Relaxed structures from a DFT study of Sb substituting for Si at the coincidence interface of B20 CoSi(001) with Ti-terminated TiN(111)

They can include metastable forms and reference structures, such as a clean host or a free molecule. Learned potentials proposed many of the starting structures, and made any amorphous part.

A periodic cell (Co72N45SbSi71Ti60), relaxed in r2SCAN with the first 54 atoms held:
249
Lattice="8.7644 0 0 -4.3822 13.1466 0 -0.7296 0.1152 23.0593" pbc="T T T"
N 1.45 0.997 18.618
N 7.294 0.954 18.637
N 2.917 3.534 18.581
N 0.014 3.611 18.566
N 5.823 3.569 18.634
N -1.472 6.168 18.585
N 1.44 6.208 18.599
N 4.365 6.162 18.616
N 4.38 0.949 18.683
N -2.945 8.817 18.679
N -0.006 8.824 18.674
N 2.901 8.774 18.662
N -1.475 11.44 18.699
N -4.361 11.509 18.673
N 1.457 11.472 18.734
Ti 2.895 5.268 19.647
Ti -1.435 2.768 19.661
Ti -1.472 7.897 19.737
Ti 2.973 10.552 19.706
Ti 0.004 0.122 19.779
Ti 2.877 0.099 19.753
Ti 4.371 2.693 19.843
Ti 1.453 2.789 19.82
Ti 5.835 5.296 19.815
Ti -0.015 5.352 19.8
Ti 4.337 7.865 19.83
Ti -2.953 10.542 19.849
Ti 1.444 7.903 19.906
Ti -0.01 10.596 19.942
Ti 1.472 13.241 19.915
Co -0.924 4.048 21.729
Co 3.558 4.154 21.725
Si 2.731 1.835 21.796
Si -1.687 6.347 21.818
Si 2.69 6.474 21.803
Si 6.923 1.785 21.872
Co -0.784 8.612 21.863
Co 3.519 8.699 21.856
Co -0.718 12.825 21.891
Co 3.406 12.785 21.879
Si -1.666 10.73 22
Si 2.469 10.727 22.034
Si 1.313 4.169 22.196
Si -3.056 12.839 22.184
Si 5.69 4.057 22.405
Si -3.041 8.518 22.393
Co 0.435 1.923 22.494
Co 0.453 6.366 22.608
Co 4.849 6.366 22.59
Si 1.326 8.508 22.609
Co 4.795 1.92 22.721
Co -3.926 10.729 22.677
Si 1.307 12.811 22.71
Co 0.402 10.696 22.89
Co -1.026 5.261 0.843
Co 3.339 5.268 0.802
Co 3.315 0.846 0.853
Co 7.767 0.885 0.941
Si -0.123 3.112 0.875
Si 4.196 3.134 0.885
Si -0.151 7.506 0.944
Si 4.255 7.526 0.928
Co -1.056 9.623 0.973
Co 3.357 9.659 1.012
Si -0.187 11.896 1.05
Si 4.261 11.879 1.02
Si 1.217 0.93 1.691
Si 1.221 5.299 1.667
Si 5.595 5.308 1.663
Si 5.582 0.939 1.777
Co 2.087 3.06 1.757
Co 6.488 3.07 1.775
Co 2.1 7.449 1.806
Co -2.294 7.454 1.8
Si -3.169 9.701 1.768
Si 1.214 9.684 1.861
Co -2.301 11.842 1.869
Co 2.099 11.846 1.903
Co -0.099 3.998 3.031
Co 4.275 4.001 3.023
Si 3.391 1.765 3.113
Si 7.795 1.772 3.132
Si -0.974 6.128 3.088
Si 3.415 6.133 3.082
Co -0.113 8.363 3.105
Co 4.283 8.377 3.097
Co -0.113 12.781 3.136
Co 4.29 12.784 3.129
Si -0.982 10.526 3.185
Si 3.422 10.537 3.199
Si 2.035 3.954 3.892
Si 6.422 3.957 3.897
Si -2.338 8.338 3.948
Co 1.17 1.814 3.99
Co 5.543 1.814 3.992
Co 1.164 6.193 3.954
Co 5.546 6.191 3.95
Si 2.048 8.335 3.958
Co -3.209 10.585 4.042
Si -2.351 12.728 3.987
Si 2.037 12.729 4.002
Co 1.161 10.585 4.051
Co -1.019 5.28 5.229
Co 3.356 5.279 5.217
Co 3.353 0.906 5.287
Co 7.75 0.908 5.29
Si -0.153 3.141 5.29
Si 4.224 3.139 5.276
Si -0.146 7.521 5.316
Si 4.245 7.529 5.304
Co -1.022 9.668 5.312
Co 3.364 9.671 5.311
Si -0.152 11.909 5.381
Si 4.241 11.913 5.376
Co 2.085 3.086 6.148
Co 6.482 3.085 6.146
Si 1.216 5.338 6.082
Si 5.614 5.329 6.069
Si 1.209 0.961 6.163
Si 5.607 0.953 6.151
Co -2.287 7.485 6.165
Co 2.087 7.494 6.161
Si -3.147 9.732 6.177
Si 1.229 9.73 6.182
Co 2.101 11.867 6.242
Co -2.287 11.869 6.257
Co -0.094 4.03 7.401
Co 4.301 4.02 7.38
Si 3.417 6.175 7.411
Si 3.41 1.792 7.51
Si -0.963 6.166 7.495
Co -0.083 8.397 7.459
Co 4.31 8.412 7.455
Co -4.478 12.803 7.518
Co -0.075 12.801 7.499
Si 7.808 1.806 7.577
Si -0.961 10.524 7.587
Si 3.433 10.556 7.588
Si 2.015 3.973 8.239
Si 6.466 4 8.255
Co 1.154 6.24 8.301
Co 5.563 6.21 8.253
Si -2.305 8.327 8.336
Si 2.06 8.345 8.32
Co 1.135 1.887 8.436
Co 5.596 1.85 8.354
Co 1.206 10.578 8.433
Si -2.383 12.77 8.385
Si 2.105 12.765 8.383
Co -3.198 10.586 8.459
Co 3.34 5.285 9.454
Co 3.336 0.998 9.648
Co -0.974 5.26 9.643
Si 4.25 3.194 9.667
Si 4.274 7.473 9.71
Co 3.402 9.598 9.694
Co 7.755 0.945 9.816
Co -0.988 9.526 9.756
Si -0.093 7.428 9.958
Si 4.237 11.856 9.973
Sb -0.151 11.927 10.112
Si -0.115 3.162 10.191
Si 1.275 5.266 10.346
Si 5.404 5.292 10.306
Si 5.577 1.19 10.53
Co 2.203 3.174 10.482
Co 6.368 3.288 10.477
Co -2.308 7.275 10.492
Co 2.178 7.354 10.476
Si -3.164 9.488 10.549
Si 1.302 9.538 10.545
Si 1.261 1.005 10.572
Co -2.446 11.815 10.656
Co 2.166 11.891 10.652
Ti 2.904 5.317 12.425
Ti 4.367 8.006 12.444
Ti 4.379 2.67 12.463
Ti -0.047 5.34 12.496
Ti -1.505 8.039 12.537
Ti -4.418 13.125 12.516
Ti 2.872 0.07 12.572
Ti 7.291 2.623 12.573
Ti 1.41 2.667 12.617
Ti 1.444 8.005 12.63
Ti 0.001 10.583 12.588
Ti 2.909 10.56 12.582
Ti 5.892 5.349 12.652
Ti -2.951 10.64 12.737
Ti 1.462 13.143 12.692
N 4.376 4.444 13.628
N -0.024 1.769 13.741
N 2.91 1.821 13.69
N 5.822 1.807 13.739
N -1.451 4.396 13.688
N 1.44 4.471 13.664
N -0.03 7.08 13.679
N 2.914 7.085 13.678
N 5.822 7.131 13.698
N -1.482 9.742 13.758
N 1.457 9.738 13.794
N 4.357 9.698 13.769
N -0.029 12.337 13.753
N 2.915 12.301 13.798
N -2.939 12.379 13.792
Ti 1.444 0.945 14.943
Ti 4.357 0.95 14.947
Ti -0.029 3.593 14.926
Ti 2.93 3.583 14.86
Ti 5.822 3.553 14.892
Ti -1.472 6.202 14.904
Ti 1.453 6.19 14.868
Ti 4.352 6.195 14.873
Ti -2.94 8.823 14.947
Ti -0.026 8.829 14.947
Ti 2.917 8.822 14.946
Ti 7.3 0.931 14.956
Ti 1.433 11.446 14.978
Ti -1.453 11.47 14.981
Ti 4.358 11.476 14.996
N -0.011 5.34 16.147
N 2.913 5.33 16.128
N 5.825 5.329 16.145
N 1.461 2.708 16.157
N 4.369 2.698 16.153
N 7.286 2.697 16.159
N 4.367 7.947 16.178
N -1.477 7.952 16.185
N 1.443 7.957 16.187
N -2.931 10.58 16.228
N -0.015 10.576 16.232
N 2.905 10.57 16.219
N -4.394 13.216 16.208
N -1.462 13.209 16.208
N 1.438 13.206 16.219
Ti 0.005 1.823 17.407
Ti 2.913 1.829 17.421
Ti 5.823 1.813 17.423
Ti 1.442 4.442 17.356
Ti 4.389 4.441 17.401
Ti -1.483 4.466 17.403
Ti -0.004 7.076 17.416
Ti 2.904 7.086 17.419
Ti 5.817 7.072 17.424
Ti -2.934 12.325 17.436
Ti -1.468 9.72 17.488
Ti 1.435 9.714 17.489
Ti 4.373 9.705 17.471
Ti 0.004 12.327 17.511
Ti 2.905 12.353 17.476

A periodic cell (Co72N45SbSi71Ti60), relaxed in r2SCAN with the first 54 atoms held:
249
Lattice="8.7644 0 0 -4.3822 13.1466 0 -0.7296 0.1152 23.0593" pbc="T T T"
N 1.45 0.997 18.618
N 7.294 0.954 18.637
N 2.917 3.534 18.581
N 0.014 3.611 18.566
N 5.823 3.569 18.634
N -1.472 6.168 18.585
N 1.44 6.208 18.599
N 4.365 6.162 18.616
N 4.38 0.949 18.683
N -2.945 8.817 18.679
N -0.006 8.824 18.674
N 2.901 8.774 18.662
N -1.475 11.44 18.699
N -4.361 11.509 18.673
N 1.457 11.472 18.734
Ti 2.895 5.268 19.647
Ti -1.435 2.768 19.661
Ti -1.472 7.897 19.737
Ti 2.973 10.552 19.706
Ti 0.004 0.122 19.779
Ti 2.877 0.099 19.753
Ti 4.371 2.693 19.843
Ti 1.453 2.789 19.82
Ti 5.835 5.296 19.815
Ti -0.015 5.352 19.8
Ti 4.337 7.865 19.83
Ti -2.953 10.542 19.849
Ti 1.444 7.903 19.906
Ti -0.01 10.596 19.942
Ti 1.472 13.241 19.915
Co -0.924 4.048 21.729
Co 3.558 4.154 21.725
Si 2.731 1.835 21.796
Si -1.687 6.347 21.818
Si 2.69 6.474 21.803
Si 6.923 1.785 21.872
Co -0.784 8.612 21.863
Co 3.519 8.699 21.856
Co -0.718 12.825 21.891
Co 3.406 12.785 21.879
Si -1.666 10.73 22
Si 2.469 10.727 22.034
Si 1.313 4.169 22.196
Si -3.056 12.839 22.184
Si 5.69 4.057 22.405
Si -3.041 8.518 22.393
Co 0.435 1.923 22.494
Co 0.453 6.366 22.608
Co 4.849 6.366 22.59
Si 1.326 8.508 22.609
Co 4.795 1.92 22.721
Co -3.926 10.729 22.677
Si 1.307 12.811 22.71
Co 0.402 10.696 22.89
Co -1.03 5.257 0.841
Co 3.335 5.264 0.799
Co 3.312 0.842 0.85
Co 7.763 0.882 0.939
Si -0.128 3.107 0.873
Si 4.191 3.129 0.883
Si -0.156 7.501 0.942
Si 4.25 7.521 0.926
Co -1.06 9.617 0.97
Co 3.353 9.653 1.01
Si -0.192 11.891 1.046
Si 4.256 11.873 1.016
Si 1.212 0.922 1.687
Si 1.216 5.292 1.665
Si 5.59 5.3 1.661
Si 5.576 0.932 1.773
Co 2.081 3.053 1.752
Co 6.483 3.064 1.772
Co -2.299 7.446 1.796
Co 2.095 7.441 1.802
Si -3.175 9.691 1.764
Si 1.207 9.674 1.857
Co -2.306 11.833 1.862
Co 2.094 11.837 1.897
Co -0.107 3.988 3.027
Co 4.267 3.991 3.019
Si 3.383 1.754 3.107
Si 7.787 1.762 3.128
Si -0.982 6.118 3.086
Si 3.406 6.123 3.079
Co -0.123 8.351 3.102
Co 4.274 8.366 3.093
Co -0.122 12.769 3.13
Co 4.282 12.772 3.122
Si -0.993 10.513 3.18
Si 3.412 10.523 3.194
Si 2.025 3.941 3.886
Si 6.413 3.945 3.894
Co 5.537 6.179 3.947
Si -2.348 8.322 3.944
Co 1.162 1.8 3.983
Co 5.533 1.801 3.986
Co 1.154 6.18 3.952
Si 2.037 8.319 3.954
Co -3.219 10.566 4.032
Co 1.15 10.567 4.042
Si -2.36 12.711 3.978
Si 2.027 12.713 3.992
Co -1.03 5.266 5.226
Co 3.341 5.266 5.211
Co 3.343 0.885 5.278
Co 7.737 0.891 5.277
Si -0.165 3.124 5.283
Si 4.211 3.123 5.267
Si -0.16 7.506 5.314
Si 4.231 7.512 5.301
Co -1.038 9.65 5.306
Co 3.351 9.65 5.304
Si -0.167 11.886 5.368
Si 4.227 11.89 5.358
Si 1.201 0.936 6.148
Si 5.594 0.927 6.135
Co 2.071 3.067 6.138
Co 6.473 3.069 6.138
Si 1.201 5.321 6.08
Si 5.604 5.315 6.065
Co -2.3 7.469 6.163
Co 2.069 7.478 6.159
Si -3.165 9.707 6.172
Si 1.212 9.706 6.171
Co -2.304 11.833 6.24
Co 2.088 11.833 6.216
Co -0.109 4.007 7.395
Co 4.277 4.016 7.357
Si 3.398 6.164 7.405
Si 3.387 1.757 7.493
Si -0.981 6.147 7.496
Co -0.104 8.386 7.46
Co 4.288 8.392 7.456
Co -4.473 12.77 7.478
Co -0.079 12.752 7.492
Si 7.799 1.768 7.56
Si -0.982 10.517 7.596
Si 3.419 10.532 7.59
Si 1.996 3.948 8.23
Si 6.449 3.985 8.247
Co 5.568 1.84 8.294
Co 1.13 6.22 8.302
Co 5.546 6.194 8.253
Si -2.322 8.31 8.336
Si 2.038 8.327 8.325
Si 2.096 12.694 8.346
Co 1.125 1.854 8.418
Co 1.176 10.554 8.421
Si -2.395 12.68 8.381
Co -3.233 10.556 8.47
Co 3.311 5.281 9.444
Co 3.282 0.851 9.575
Si 4.233 3.223 9.597
Co -0.981 5.238 9.642
Co 7.841 0.819 9.748
Si 4.247 7.458 9.711
Co -0.998 9.555 9.74
Co 3.38 9.579 9.718
Si -0.178 11.794 9.87
Si -0.114 7.424 9.95
Si -0.122 3.114 10.196
Si 4.26 11.749 10.163
Si 1.259 5.226 10.347
Si 5.369 5.29 10.32
Co 2.219 3.121 10.458
Co 6.358 3.312 10.479
Co -2.321 7.26 10.486
Co 2.143 7.342 10.479
Si -3.152 9.465 10.545
Si 1.236 9.57 10.529
Si 1.282 0.954 10.56
Sb 5.502 1.018 10.594
Co -2.271 11.763 10.633
Co 2.02 11.805 10.594
Ti 2.901 5.33 12.418
Ti 4.369 8.015 12.443
Ti 2.896 0.077 12.538
Ti 4.363 2.736 12.511
Ti -0.046 5.363 12.498
Ti -1.502 8.055 12.526
Ti -0.008 10.628 12.537
Ti -4.392 13.138 12.537
Ti 7.302 2.647 12.598
Ti 1.411 2.674 12.604
Ti 1.444 8.022 12.62
Ti 2.909 10.568 12.566
Ti 5.895 5.367 12.658
Ti -2.944 10.653 12.712
Ti 1.489 13.119 12.846
N 4.377 4.47 13.647
N -0.016 1.779 13.749
N 2.915 1.827 13.693
N -1.448 4.411 13.696
N 1.441 4.482 13.661
N -0.028 7.098 13.676
N 2.914 7.096 13.676
N 5.824 7.145 13.696
N -1.477 9.755 13.74
N 5.823 1.824 13.763
N 4.364 9.709 13.76
N 1.45 9.75 13.779
N -0.039 12.339 13.767
N 2.954 12.286 13.822
N -2.927 12.385 13.781
Ti 1.452 0.953 14.94
Ti -0.022 3.6 14.926
Ti 2.925 3.597 14.866
Ti 5.828 3.559 14.906
Ti -1.47 6.214 14.906
Ti 1.454 6.203 14.865
Ti 4.353 6.204 14.873
Ti -2.936 8.83 14.941
Ti -0.026 8.841 14.936
Ti 2.918 8.826 14.938
Ti 7.313 0.943 14.988
Ti 4.355 0.961 14.976
Ti 1.438 11.429 14.996
Ti -1.445 11.474 14.973
Ti 4.361 11.475 15.005
N -0.008 5.347 16.146
N 2.912 5.339 16.129
N 5.826 5.341 16.148
N 1.463 2.713 16.159
N 4.368 2.708 16.16
N 7.29 2.708 16.168
N -1.476 7.959 16.183
N 1.443 7.963 16.183
N 4.369 7.955 16.175
N -2.925 10.579 16.229
N -0.016 10.576 16.235
N 2.912 10.566 16.223
N -4.383 13.215 16.214
N -1.463 13.21 16.212
N 1.441 13.208 16.232
Ti 0.007 1.825 17.407
Ti 2.914 1.831 17.423
Ti 5.823 1.816 17.431
Ti 1.441 4.446 17.357
Ti 4.39 4.444 17.402
Ti -1.481 4.47 17.404
Ti -0.004 7.081 17.415
Ti 2.905 7.089 17.417
Ti 5.817 7.076 17.425
Ti -2.932 12.325 17.436
Ti -1.467 9.719 17.486
Ti 1.436 9.714 17.486
Ti 4.374 9.704 17.471
Ti 0.005 12.329 17.515
Ti 2.906 12.354 17.48

A periodic cell (Co72N45SbSi71Ti60), relaxed in r2SCAN with the first 54 atoms held:
249
Lattice="8.7644 0 0 -4.3822 13.1466 0 -0.7296 0.1152 23.0593" pbc="T T T"
N 1.45 0.997 18.618
N 7.294 0.954 18.637
N 2.917 3.534 18.581
N 0.014 3.611 18.566
N 5.823 3.569 18.634
N -1.472 6.168 18.585
N 1.44 6.208 18.599
N 4.365 6.162 18.616
N 4.38 0.949 18.683
N -2.945 8.817 18.679
N -0.006 8.824 18.674
N 2.901 8.774 18.662
N -1.475 11.44 18.699
N -4.361 11.509 18.673
N 1.457 11.472 18.734
Ti 2.895 5.268 19.647
Ti -1.435 2.768 19.661
Ti -1.472 7.897 19.737
Ti 2.973 10.552 19.706
Ti 0.004 0.122 19.779
Ti 2.877 0.099 19.753
Ti 4.371 2.693 19.843
Ti 1.453 2.789 19.82
Ti 5.835 5.296 19.815
Ti -0.015 5.352 19.8
Ti 4.337 7.865 19.83
Ti -2.953 10.542 19.849
Ti 1.444 7.903 19.906
Ti -0.01 10.596 19.942
Ti 1.472 13.241 19.915
Co -0.924 4.048 21.729
Co 3.558 4.154 21.725
Si 2.731 1.835 21.796
Si -1.687 6.347 21.818
Si 2.69 6.474 21.803
Si 6.923 1.785 21.872
Co -0.784 8.612 21.863
Co 3.519 8.699 21.856
Co -0.718 12.825 21.891
Co 3.406 12.785 21.879
Si -1.666 10.73 22
Si 2.469 10.727 22.034
Si 1.313 4.169 22.196
Si -3.056 12.839 22.184
Si 5.69 4.057 22.405
Si -3.041 8.518 22.393
Co 0.435 1.923 22.494
Co 0.453 6.366 22.608
Co 4.849 6.366 22.59
Si 1.326 8.508 22.609
Co 4.795 1.92 22.721
Co -3.926 10.729 22.677
Si 1.307 12.811 22.71
Co 0.402 10.696 22.89
Co 3.311 0.839 0.85
Co -1.03 5.254 0.841
Co 3.334 5.261 0.799
Co 7.763 0.879 0.939
Si -0.129 3.105 0.873
Si 4.19 3.127 0.883
Si -0.157 7.498 0.942
Si 4.25 7.518 0.927
Co -1.06 9.615 0.97
Co 3.353 9.652 1.01
Si -0.193 11.888 1.047
Si 4.255 11.871 1.017
Si 1.211 0.918 1.688
Si 1.215 5.288 1.664
Si 5.589 5.296 1.66
Si 5.576 0.928 1.773
Co 2.081 3.049 1.752
Co 6.482 3.06 1.772
Co -2.3 7.442 1.796
Co 2.095 7.437 1.803
Si -3.176 9.688 1.765
Si 1.207 9.672 1.858
Co -2.307 11.83 1.864
Co 2.093 11.834 1.898
Co -0.108 3.982 3.027
Co 4.266 3.985 3.02
Si 3.381 1.748 3.107
Si 7.785 1.755 3.13
Si -0.983 6.111 3.085
Si 3.405 6.116 3.08
Co -0.122 8.346 3.101
Co 4.272 8.361 3.095
Co -0.122 12.765 3.131
Co 4.279 12.768 3.125
Si -0.994 10.509 3.181
Si 3.411 10.52 3.197
Si 2.025 3.933 3.887
Si 6.411 3.935 3.894
Co 5.535 6.168 3.948
Si -2.349 8.316 3.942
Co 1.16 1.793 3.985
Co 5.533 1.793 3.986
Co 1.156 6.17 3.951
Si 2.037 8.313 3.955
Co -3.223 10.563 4.038
Co 1.151 10.564 4.045
Si -2.364 12.707 3.979
Si 2.026 12.708 3.997
Co -1.03 5.252 5.224
Co 3.343 5.253 5.215
Co 3.34 0.881 5.278
Co 7.737 0.883 5.285
Si -0.166 3.113 5.284
Si 4.211 3.112 5.269
Si -0.16 7.492 5.304
Si 4.23 7.501 5.303
Co -1.038 9.643 5.304
Co 3.35 9.644 5.309
Si -0.168 11.884 5.368
Si 4.225 11.89 5.374
Si 5.592 0.923 6.14
Co 2.071 3.054 6.138
Co 6.469 3.053 6.138
Si 1.2 5.305 6.079
Si 5.601 5.292 6.066
Co -2.301 7.441 6.146
Si 1.195 0.928 6.158
Co 2.072 7.46 6.159
Si -3.166 9.698 6.168
Si 1.211 9.706 6.172
Co -2.305 11.846 6.236
Co 2.083 11.842 6.235
Co -0.111 3.987 7.399
Co 4.286 3.981 7.373
Si 3.401 6.136 7.41
Co -0.092 8.359 7.437
Si 3.386 1.748 7.501
Si -0.977 6.12 7.493
Co 4.294 8.367 7.46
Co -0.091 12.765 7.49
Co 4.265 12.781 7.521
Si 7.787 1.767 7.573
Si -0.972 10.521 7.574
Si 3.401 10.528 7.573
Si 1.996 3.925 8.227
Co 5.572 1.799 8.338
Si 6.449 3.943 8.256
Co 1.133 6.193 8.304
Co 5.555 6.155 8.264
Si -2.288 8.268 8.287
Si 2.021 8.302 8.321
Co 1.126 1.839 8.423
Co -3.23 10.591 8.394
Co 1.154 10.581 8.424
Si -2.366 12.714 8.379
Si 2.051 12.724 8.395
Co 3.319 5.22 9.449
Co 3.351 0.881 9.625
Si 4.227 3.114 9.638
Co -0.995 5.193 9.647
Si 4.208 7.367 9.693
Co -0.913 9.538 9.669
Co 3.311 9.576 9.656
Co 7.721 0.917 9.821
Si 4.21 11.917 9.948
Si -0.107 7.393 9.968
Si -0.142 11.886 9.954
Si -0.133 3.104 10.17
Si 1.255 5.196 10.345
Si 5.384 5.188 10.316
Si 5.472 1.008 10.482
Co 2.202 3.11 10.464
Co 6.329 3.156 10.471
Co -2.307 7.17 10.496
Co 2.135 7.303 10.495
Si 1.243 9.586 10.533
Si 1.27 0.974 10.553
Sb -3.165 9.524 10.627
Co -2.289 11.893 10.614
Co 2.027 11.885 10.614
Ti 4.391 2.688 12.44
Ti 2.906 5.32 12.418
Ti 2.901 0.092 12.521
Ti -0.039 5.376 12.499
Ti 4.335 7.969 12.51
Ti -0.017 10.624 12.536
Ti -4.401 13.147 12.524
Ti 1.415 2.684 12.603
Ti 7.305 2.651 12.574
Ti -1.491 8.028 12.57
Ti 1.441 8.026 12.624
Ti 2.901 10.569 12.574
Ti 5.891 5.365 12.655
Ti 1.486 13.156 12.695
Ti -2.937 10.696 12.862
N 4.378 4.448 13.632
N -0.017 1.785 13.738
N 2.92 1.836 13.677
N 5.832 1.82 13.722
N -1.447 4.412 13.684
N 1.444 4.483 13.662
N -0.022 7.099 13.695
N 2.903 7.088 13.697
N 5.824 7.139 13.723
N -0.018 12.359 13.729
N 4.354 9.705 13.79
N -1.467 9.751 13.775
N 1.45 9.758 13.782
N 2.93 12.311 13.793
N -2.923 12.431 13.801
Ti 1.453 0.956 14.938
Ti 4.366 0.966 14.942
Ti -0.023 3.6 14.923
Ti 2.932 3.597 14.857
Ti 5.827 3.556 14.888
Ti -1.472 6.202 14.909
Ti 1.457 6.201 14.87
Ti 4.356 6.196 14.882
Ti 7.308 0.941 14.954
Ti -2.937 8.828 14.973
Ti 2.917 8.842 14.959
Ti -0.026 8.854 14.95
Ti -1.433 11.49 14.993
Ti 1.438 11.456 14.965
Ti 4.352 11.488 15.016
N 4.371 2.705 16.15
N -0.009 5.343 16.149
N 2.913 5.333 16.132
N 5.826 5.333 16.149
N -0.007 0.084 16.211
N 1.464 2.718 16.158
N 7.289 2.704 16.158
N -1.473 7.957 16.192
N 1.443 7.963 16.192
N 4.366 7.952 16.185
N -2.925 10.591 16.238
N -0.008 10.586 16.236
N 2.903 10.576 16.224
N -1.455 13.223 16.207
N 1.441 13.215 16.215
Ti 0.006 1.828 17.406
Ti 2.916 1.832 17.418
Ti 5.825 1.816 17.422
Ti 1.442 4.445 17.358
Ti 4.391 4.44 17.401
Ti -1.482 4.468 17.405
Ti -0.004 7.08 17.419
Ti 2.904 7.088 17.421
Ti 5.817 7.077 17.431
Ti -2.933 12.331 17.439
Ti -1.466 9.725 17.492
Ti 1.435 9.718 17.488
Ti 4.374 9.709 17.477
Ti 0.006 12.331 17.509
Ti 2.905 12.356 17.471
